Relaxed structures from a DFT study of interstitial Mg at the Frank partial of interstitial type in Si (Fd-3m)

They can include metastable forms and reference structures, such as a clean host or a free molecule. Learned potentials proposed many of the starting structures, and made any amorphous part.

The defect in the dipole's cell (MgSi624, charge +2), relaxed in r2SCAN:
625
Lattice="20.0514 -20.3168 -0.0005 20.2121 20.3168 -0.0013 0 0 15.3992" pbc="T T T"
Si 25.357 -12.391 0.02
Si 18.646 -9.755 0.018
Si 14.114 -9.165 0.004
Si 20.894 -9.008 0.039
Si 14.131 -6.772 0.042
Si 25.557 6.786 0.041
Si 18.799 9.016 0.036
Si 25.579 9.178 0.001
Si 21.047 9.765 0.016
Si 14.334 12.386 0.019
Si 25.366 -10.048 0.058
Si 27.651 -9.523 0.102
Si 27.636 -7.143 0.118
Si 20.915 -6.657 0.078
Si 29.903 -6.575 0.13
Si 23.194 -5.969 0.099
Si 16.365 -5.899 0.067
Si 23.233 -3.594 0.139
Si 16.377 -3.519 0.117
Si 11.798 -2.814 0.119
Si 18.655 -2.738 0.128
Si 21.03 2.75 0.127
Si 27.887 2.831 0.119
Si 23.307 3.532 0.117
Si 16.447 3.602 0.139
Si 23.324 5.911 0.065
Si 16.492 5.978 0.098
Si 9.775 6.562 0.131
Si 18.77 6.665 0.077
Si 12.039 7.141 0.118
Si 12.033 9.523 0.102
Si 14.319 10.043 0.056
Si 29.847 -4.178 0.182
Si 25.518 -2.882 0.167
Si 18.704 -0.366 0.191
Si 20.978 0.378 0.191
Si 14.162 2.893 0.166
Si 9.758 4.165 0.176
Si 25.503 -0.461 0.28
Si 14.172 0.472 0.279
Si 11.913 -0.296 0.424
Si 27.76 0.313 0.427
Si 8.304 -1.34 1.471
Si 31.388 1.369 1.492
Si 6.017 -1.135 1.596
Si 33.676 1.177 1.591
Si 19.758 -19.14 1.75
Si 33.719 -1.084 1.698
Si 5.959 1.126 1.655
Si 3.851 1.96 1.738
Si 37.825 1.985 1.731
Si 22.097 18.348 1.729
Si 19.953 19.167 1.749
Si 17.564 -15.988 1.836
Si 6.39 -4.771 1.839
Si 8.506 -3.636 1.839
Si 35.888 -1.89 1.828
Si 31.185 3.668 1.844
Si 33.306 4.791 1.842
Si 22.139 16.007 1.832
Si 24.122 -16.057 1.869
Si 19.76 -15.199 1.854
Si 13.079 -13.2 1.868
Si 26.442 -13.248 1.944
Si 19.754 -12.868 1.898
Si 15.263 -12.228 1.888
Si 21.989 -12.141 1.919
Si 15.27 -9.871 1.926
Si 10.806 -9.576 1.891
Si 17.498 -9.016 1.947
Si 10.855 -7.197 1.887
Si 33.317 -4.737 1.903
Si 35.663 -4.257 1.928
Si 6.366 4.743 1.897
Si 28.835 7.21 1.887
Si 22.195 9.028 1.944
Si 28.886 9.589 1.889
Si 24.422 9.885 1.923
Si 17.713 12.148 1.916
Si 24.434 12.242 1.885
Si 19.946 12.876 1.894
Si 13.251 13.248 1.938
Si 26.616 13.22 1.864
Si 19.947 15.206 1.852
Si 28.736 -10.436 2.031
Si 22.006 -9.807 1.961
Si 24.281 -9.181 1.985
Si 30.994 -7.489 2.045
Si 24.298 -6.818 2.021
Si 17.514 -6.655 1.988
Si 26.578 -6.201 2.048
Si 12.975 -6.033 1.97
Si 19.776 -5.881 2.007
Si 12.965 -3.596 2.034
Si 19.806 -3.517 2.049
Si 15.224 -2.737 2.049
Si 24.461 2.75 2.049
Si 19.878 3.528 2.048
Si 26.72 3.61 2.035
Si 19.912 5.891 2.005
Si 26.714 6.047 1.969
Si 13.104 6.206 2.046
Si 22.174 6.667 1.986
Si 15.384 6.822 2.02
Si 8.695 7.5 2.041
Si 15.408 9.185 1.985
Si 17.683 9.812 1.957
Si 10.953 10.444 2.031
Si 26.604 -3.794 2.083
Si 22.093 -2.786 2.068
Si 22.116 -0.41 2.124
Si 17.566 0.421 2.123
Si 17.59 2.798 2.067
Si 10.791 3.156 2.135
Si 13.068 3.799 2.082
Si 28.879 -3.138 2.155
Si 15.3 -0.342 2.176
Si 24.381 0.355 2.179
Si 28.803 -0.7 2.424
Si 10.878 0.718 2.423
Si 8.828 -0.07 3.334
Si 30.851 0.089 3.345
Si 5.041 -1.928 3.542
Si 32.516 -1.583 3.605
Si 2.887 -1.156 3.645
Si 7.158 1.597 3.575
Si 34.651 1.944 3.552
Si 20.768 -18.336 3.681
Si 36.893 -1.101 3.743
Si 2.853 1.157 3.662
Si 36.814 1.205 3.653
Si 18.958 18.352 3.682
Si 20.836 -15.994 3.775
Si 23.053 -15.258 3.797
Si 16.468 -15.225 3.768
Si 16.43 -12.903 3.809
Si 23.078 -12.945 3.841
Si 18.643 -12.096 3.827
Si 11.953 -10.232 3.817
Si 9.707 -6.543 3.802
Si 5.186 -4.218 3.754
Si 9.728 -4.153 3.787
Si 32.233 -3.869 3.824
Si 7.447 3.883 3.819
Si 29.958 4.169 3.792
Si 34.509 4.236 3.757
Si 29.984 6.56 3.803
Si 32.119 7.72 3.797
Si 27.739 10.246 3.815
Si 21.056 12.105 3.824
Si 27.786 12.61 3.794
Si 16.615 12.935 3.84
Si 23.267 12.916 3.805
Si 16.682 15.247 3.845
Si 23.232 15.237 3.763
Si 18.884 16.012 3.775
Si 25.358 -12.39 3.87
Si 25.368 -10.047 3.908
Si 18.645 -9.756 3.868
Si 14.114 -9.165 3.854
Si 20.894 -9.008 3.889
Si 14.131 -6.773 3.892
Si 20.916 -6.657 3.928
Si 23.194 -5.969 3.95
Si 16.365 -5.899 3.917
Si 23.324 5.911 3.915
Si 16.491 5.978 3.948
Si 18.77 6.666 3.926
Si 25.558 6.786 3.891
Si 18.798 9.017 3.886
Si 25.579 9.177 3.851
Si 21.047 9.765 3.865
Si 14.317 10.051 3.905
Si 14.333 12.396 3.872
Si 27.653 -9.519 3.952
Si 27.644 -7.137 3.969
Si 29.908 -6.558 3.984
Si 29.921 -4.162 4.031
Si 23.234 -3.593 3.99
Si 16.378 -3.519 3.967
Si 25.519 -2.882 4.02
Si 11.798 -2.814 3.969
Si 18.655 -2.738 3.978
Si 18.704 -0.366 4.041
Si 20.979 0.379 4.042
Si 21.03 2.75 3.977
Si 27.888 2.83 3.97
Si 14.162 2.894 4.016
Si 23.307 3.532 3.967
Si 16.447 3.602 3.988
Si 9.758 4.165 4.026
Si 9.774 6.562 3.981
Si 12.038 7.141 3.968
Si 12.033 9.524 3.953
Si 25.51 -0.461 4.129
Si 14.172 0.472 4.128
Si 11.912 -0.297 4.274
Si 27.769 0.313 4.278
Si 8.302 -1.341 5.321
Si 31.385 1.359 5.331
Si 6.015 -1.135 5.445
Si 33.732 -1.104 5.523
Si 5.957 1.126 5.504
Si 33.671 1.156 5.454
Si 19.756 -19.14 5.6
Si 35.835 -1.947 5.612
Si 3.849 1.96 5.588
Si 37.825 1.996 5.592
Si 22.101 18.348 5.581
Si 19.958 19.165 5.606
Si 24.121 -16.058 5.719
Si 17.565 -15.982 5.69
Si 19.761 -15.196 5.705
Si 13.079 -13.205 5.718
Si 19.755 -12.866 5.748
Si 15.262 -12.23 5.738
Si 10.807 -9.577 5.741
Si 10.855 -7.198 5.737
Si 6.39 -4.771 5.688
Si 33.325 -4.739 5.744
Si 35.618 -4.245 5.725
Si 8.506 -3.637 5.688
Si 31.185 3.656 5.692
Si 6.365 4.742 5.747
Si 33.304 4.785 5.691
Si 28.835 7.21 5.738
Si 28.885 9.589 5.74
Si 24.434 12.242 5.734
Si 19.945 12.878 5.744
Si 26.616 13.22 5.714
Si 19.951 15.208 5.707
Si 22.142 16.007 5.683
Si 26.441 -13.249 5.794
Si 21.989 -12.14 5.769
Si 15.271 -9.873 5.775
Si 22.007 -9.806 5.811
Si 24.282 -9.18 5.835
Si 17.498 -9.017 5.796
Si 17.514 -6.655 5.838
Si 12.975 -6.033 5.82
Si 26.714 6.047 5.819
Si 22.174 6.667 5.836
Si 22.195 9.028 5.794
Si 15.407 9.188 5.833
Si 17.683 9.81 5.808
Si 24.422 9.885 5.772
Si 17.712 12.145 5.77
Si 13.244 13.253 5.794
Si 28.734 -10.44 5.88
Si 30.992 -7.495 5.891
Si 24.3 -6.817 5.871
Si 26.58 -6.199 5.897
Si 19.776 -5.881 5.857
Si 26.614 -3.792 5.932
Si 12.965 -3.596 5.884
Si 19.806 -3.517 5.898
Si 22.094 -2.786 5.918
Si 15.224 -2.737 5.899
Si 24.461 2.75 5.899
Si 17.591 2.798 5.916
Si 19.878 3.529 5.897
Si 26.72 3.61 5.885
Si 13.068 3.799 5.932
Si 19.912 5.892 5.854
Si 13.104 6.206 5.896
Si 15.384 6.824 5.869
Si 8.693 7.497 5.891
Si 10.949 10.442 5.88
Si 28.892 -3.145 5.99
Si 22.118 -0.41 5.973
Si 15.3 -0.341 6.026
Si 17.565 0.422 5.973
Si 24.383 0.355 6.027
Si 10.79 3.156 5.985
Si 28.807 -0.706 6.275
Si 10.877 0.718 6.273
Si 8.827 -0.07 7.183
Si 30.855 0.084 7.189
Si 5.043 -1.928 7.393
Si 32.524 -1.584 7.435
Si 7.157 1.596 7.424
Si 34.655 1.947 7.398
Si 20.768 -18.336 7.53
Si 2.89 -1.155 7.497
Si 36.857 -1.133 7.515
Si 2.852 1.157 7.513
Si 36.809 1.18 7.497
Si 18.938 18.354 7.528
Si 20.836 -15.994 7.625
Si 23.052 -15.258 7.647
Si 16.466 -15.221 7.619
Si 5.189 -4.217 7.604
Si 9.728 -4.153 7.636
Si 29.959 4.167 7.639
Si 34.51 4.237 7.607
Si 32.12 7.718 7.646
Si 27.786 12.61 7.644
Si 23.236 15.237 7.612
Si 16.656 15.263 7.636
Si 18.868 16.012 7.62
Si 16.43 -12.9 7.659
Si 23.078 -12.945 7.691
Si 25.357 -12.39 7.72
Si 18.643 -12.095 7.676
Si 11.954 -10.234 7.667
Si 18.646 -9.755 7.718
Si 14.114 -9.166 7.703
Si 20.895 -9.007 7.739
Si 14.131 -6.773 7.742
Si 9.707 -6.544 7.652
Si 32.236 -3.871 7.661
Si 7.446 3.882 7.669
Si 29.984 6.558 7.652
Si 25.557 6.786 7.741
Si 18.799 9.014 7.735
Si 25.579 9.177 7.701
Si 21.047 9.765 7.715
Si 27.739 10.246 7.665
Si 21.057 12.105 7.672
Si 14.335 12.393 7.716
Si 16.613 12.95 7.686
Si 23.268 12.916 7.655
Si 25.368 -10.047 7.757
Si 27.652 -9.519 7.801
Si 27.646 -7.137 7.817
Si 20.917 -6.657 7.778
Si 29.909 -6.557 7.829
Si 23.195 -5.969 7.799
Si 16.365 -5.899 7.766
Si 23.236 -3.593 7.839
Si 16.378 -3.519 7.817
Si 11.798 -2.814 7.819
Si 18.655 -2.738 7.827
Si 21.03 2.751 7.827
Si 27.889 2.828 7.819
Si 23.307 3.532 7.816
Si 16.447 3.603 7.838
Si 23.324 5.911 7.765
Si 16.491 5.979 7.797
Si 9.774 6.561 7.83
Si 18.77 6.664 7.776
Si 12.038 7.141 7.817
Si 12.033 9.523 7.801
Si 14.317 10.05 7.755
Si 29.926 -4.16 7.875
Si 25.522 -2.882 7.866
Si 18.705 -0.366 7.891
Si 20.979 0.379 7.891
Si 14.162 2.894 7.866
Si 9.757 4.164 7.875
Si 25.512 -0.461 7.979
Si 14.172 0.472 7.978
Si 11.912 -0.297 8.123
Si 27.77 0.311 8.124
Si 8.303 -1.34 9.171
Si 31.387 1.356 9.173
Si 6.016 -1.135 9.297
Si 33.673 1.153 9.297
Si 19.755 -19.141 9.449
Si 35.839 -1.946 9.423
Si 33.734 -1.106 9.358
Si 5.958 1.126 9.355
Si 3.85 1.959 9.438
Si 37.823 1.991 9.426
Si 22.099 18.348 9.43
Si 19.955 19.165 9.442
Si 17.565 -15.985 9.536
Si 6.39 -4.771 9.539
Si 35.616 -4.244 9.538
Si 8.506 -3.636 9.539
Si 31.186 3.653 9.539
Si 33.304 4.784 9.541
Si 19.954 15.207 9.54
Si 22.144 16.007 9.53
Si 24.121 -16.058 9.569
Si 19.76 -15.198 9.554
Si 13.079 -13.206 9.568
Si 26.441 -13.25 9.643
Si 19.754 -12.867 9.597
Si 15.262 -12.23 9.589
Si 21.989 -12.141 9.619
Si 15.27 -9.873 9.626
Si 10.807 -9.577 9.591
Si 17.498 -9.017 9.646
Si 10.855 -7.198 9.586
Si 33.325 -4.741 9.582
Si 6.365 4.742 9.597
Si 28.835 7.21 9.586
Si 22.195 9.028 9.643
Si 28.886 9.589 9.59
Si 24.422 9.885 9.623
Si 17.714 12.14 9.606
Si 24.434 12.242 9.584
Si 19.945 12.877 9.593
Si 26.616 13.22 9.564
Si 13.244 13.251 9.636
Si 28.734 -10.44 9.729
Si 22.006 -9.806 9.66
Si 24.282 -9.18 9.684
Si 30.992 -7.496 9.736
Si 24.3 -6.817 9.72
Si 17.514 -6.655 9.687
Si 26.58 -6.199 9.745
Si 12.975 -6.033 9.67
Si 19.776 -5.881 9.706
Si 12.965 -3.596 9.734
Si 19.806 -3.517 9.748
Si 15.224 -2.737 9.749
Si 24.461 2.75 9.748
Si 19.877 3.529 9.748
Si 26.72 3.61 9.733
Si 19.912 5.892 9.705
Si 26.714 6.047 9.669
Si 13.104 6.206 9.745
Si 22.174 6.667 9.686
Si 15.384 6.823 9.719
Si 8.692 7.497 9.74
Si 15.408 9.186 9.681
Si 17.684 9.807 9.656
Si 10.949 10.441 9.728
Si 26.614 -3.792 9.781
Si 28.892 -3.146 9.833
Si 22.093 -2.786 9.766
Si 22.117 -0.41 9.823
Si 17.566 0.422 9.823
Si 17.59 2.798 9.766
Si 10.79 3.156 9.835
Si 13.068 3.799 9.781
Si 15.3 -0.341 9.876
Si 24.382 0.355 9.874
Si 28.806 -0.708 10.123
Si 10.878 0.718 10.122
Si 8.828 -0.07 11.033
Si 30.855 0.083 11.032
Si 5.041 -1.928 11.244
Si 34.65 1.94 11.245
Si 32.527 -1.584 11.273
Si 2.887 -1.156 11.346
Si 36.881 -1.111 11.305
Si 36.812 1.198 11.344
Si 7.158 1.597 11.274
Si 20.768 -18.337 11.378
Si 2.852 1.157 11.363
Si 16.695 15.234 11.407
Si 18.952 18.354 11.375
Si 20.836 -15.995 11.475
Si 23.052 -15.259 11.497
Si 16.467 -15.227 11.468
Si 16.43 -12.904 11.509
Si 23.078 -12.945 11.541
Si 18.643 -12.097 11.526
Si 11.953 -10.233 11.517
Si 9.707 -6.543 11.501
Si 5.187 -4.218 11.455
Si 9.728 -4.153 11.486
Si 32.232 -3.868 11.493
Si 7.446 3.883 11.518
Si 29.96 4.167 11.486
Si 34.509 4.233 11.457
Si 29.984 6.558 11.502
Si 32.119 7.72 11.495
Si 27.739 10.246 11.515
Si 21.057 12.105 11.521
Si 27.786 12.61 11.494
Si 16.617 12.927 11.531
Si 23.268 12.916 11.505
Si 23.233 15.237 11.462
Si 18.892 16.013 11.464
Si 25.358 -12.39 11.569
Si 25.368 -10.047 11.607
Si 18.645 -9.756 11.568
Si 14.113 -9.165 11.553
Si 20.894 -9.008 11.588
Si 14.131 -6.773 11.591
Si 20.916 -6.657 11.628
Si 23.194 -5.969 11.648
Si 16.365 -5.899 11.616
Si 23.324 5.911 11.615
Si 16.491 5.978 11.647
Si 18.77 6.667 11.628
Si 25.557 6.786 11.59
Si 18.798 9.018 11.586
Si 25.579 9.177 11.551
Si 12.033 9.522 11.649
Si 21.046 9.765 11.565
Si 14.318 10.048 11.605
Si 14.333 12.393 11.558
Si 27.652 -9.52 11.65
Si 27.644 -7.138 11.666
Si 29.908 -6.559 11.675
Si 29.922 -4.163 11.722
Si 23.233 -3.593 11.688
Si 16.378 -3.519 11.667
Si 25.518 -2.882 11.712
Si 11.798 -2.814 11.669
Si 18.655 -2.738 11.677
Si 18.704 -0.366 11.74
Si 20.979 0.379 11.74
Si 21.03 2.75 11.677
Si 27.888 2.83 11.668
Si 14.162 2.894 11.716
Si 23.307 3.532 11.666
Si 16.447 3.602 11.688
Si 9.758 4.165 11.725
Si 9.774 6.562 11.68
Si 12.038 7.14 11.667
Si 25.507 -0.461 11.827
Si 14.172 0.472 11.828
Si 11.913 -0.297 11.973
Si 27.765 0.313 11.968
Si 8.304 -1.34 13.021
Si 31.396 1.365 13.006
Si 6.017 -1.135 13.146
Si 35.881 -1.928 13.219
Si 33.722 -1.111 13.211
Si 5.959 1.126 13.204
Si 33.682 1.155 13.158
Si 19.758 -19.14 13.3
Si 35.675 -4.299 13.319
Si 3.851 1.96 13.287
Si 37.825 1.986 13.283
Si 22.096 18.349 13.282
Si 19.952 19.166 13.298
Si 24.122 -16.057 13.418
Si 17.565 -15.988 13.388
Si 19.761 -15.199 13.404
Si 13.079 -13.2 13.417
Si 19.754 -12.868 13.447
Si 15.263 -12.228 13.437
Si 10.806 -9.576 13.44
Si 10.855 -7.197 13.436
Si 6.39 -4.771 13.389
Si 33.312 -4.756 13.409
Si 8.506 -3.637 13.388
Si 31.191 3.663 13.387
Si 6.366 4.742 13.447
Si 33.308 4.791 13.388
Si 28.835 7.21 13.436
Si 28.886 9.589 13.439
Si 24.434 12.242 13.434
Si 19.947 12.876 13.443
Si 26.616 13.22 13.414
Si 19.95 15.205 13.397
Si 22.141 16.007 13.383
Si 26.441 -13.249 13.493
Si 21.989 -12.141 13.469
Si 15.271 -9.871 13.475
Si 22.006 -9.806 13.51
Si 24.282 -9.181 13.534
Si 17.499 -9.016 13.496
Si 17.514 -6.655 13.537
Si 12.975 -6.033 13.52
Si 26.714 6.047 13.519
Si 22.174 6.667 13.536
Si 22.195 9.028 13.493
Si 15.408 9.186 13.531
Si 17.683 9.813 13.51
Si 24.422 9.885 13.472
Si 17.713 12.15 13.467
Si 13.25 13.234 13.494
Si 28.734 -10.439 13.578
Si 30.99 -7.495 13.583
Si 24.298 -6.817 13.57
Si 26.579 -6.2 13.594
Si 19.776 -5.881 13.556
Si 26.605 -3.791 13.629
Si 12.965 -3.596 13.584
Si 19.806 -3.517 13.598
Si 22.093 -2.786 13.616
Si 15.224 -2.737 13.598
Si 17.591 2.797 13.616
Si 24.46 2.75 13.598
Si 19.878 3.528 13.597
Si 26.719 3.61 13.582
Si 13.069 3.799 13.631
Si 19.912 5.892 13.555
Si 13.105 6.206 13.595
Si 15.385 6.822 13.569
Si 8.694 7.498 13.59
Si 10.951 10.44 13.578
Si 28.882 -3.141 13.673
Si 22.116 -0.41 13.673
Si 15.3 -0.342 13.726
Si 17.566 0.421 13.673
Si 24.381 0.355 13.725
Si 10.791 3.156 13.685
Si 28.789 -0.703 13.971
Si 10.878 0.718 13.972
Si 8.829 -0.07 14.883
Si 30.81 0.158 14.884
Si 5.042 -1.928 15.092
Si 32.437 -1.549 15.147
Si 7.159 1.597 15.124
Si 34.659 1.958 15.093
Si 20.77 -18.336 15.229
Si 2.889 -1.155 15.195
Si 36.864 -1.135 15.214
Si 2.854 1.157 15.212
Si 36.807 1.184 15.195
Si 18.946 18.35 15.228
Si 20.837 -15.995 15.324
Si 23.053 -15.259 15.346
Si 16.47 -15.221 15.317
Si 5.187 -4.217 15.304
Si 9.728 -4.153 15.336
Mg 34.609 -2.98 15.264
Si 29.961 4.166 15.336
Si 34.511 4.247 15.306
Si 32.119 7.721 15.345
Si 27.786 12.61 15.343
Si 23.233 15.237 15.313
Si 16.666 15.262 15.337
Si 18.88 16.011 15.319
Si 16.43 -12.899 15.359
Si 23.078 -12.945 15.391
Si 18.644 -12.095 15.376
Si 11.953 -10.232 15.366
Si 9.707 -6.543 15.351
Si 32.15 -3.899 15.352
Si 7.447 3.883 15.368
Si 29.984 6.558 15.351
Si 27.739 10.246 15.365
Si 21.057 12.105 15.373
Si 16.608 12.943 15.39
Si 23.268 12.916 15.355
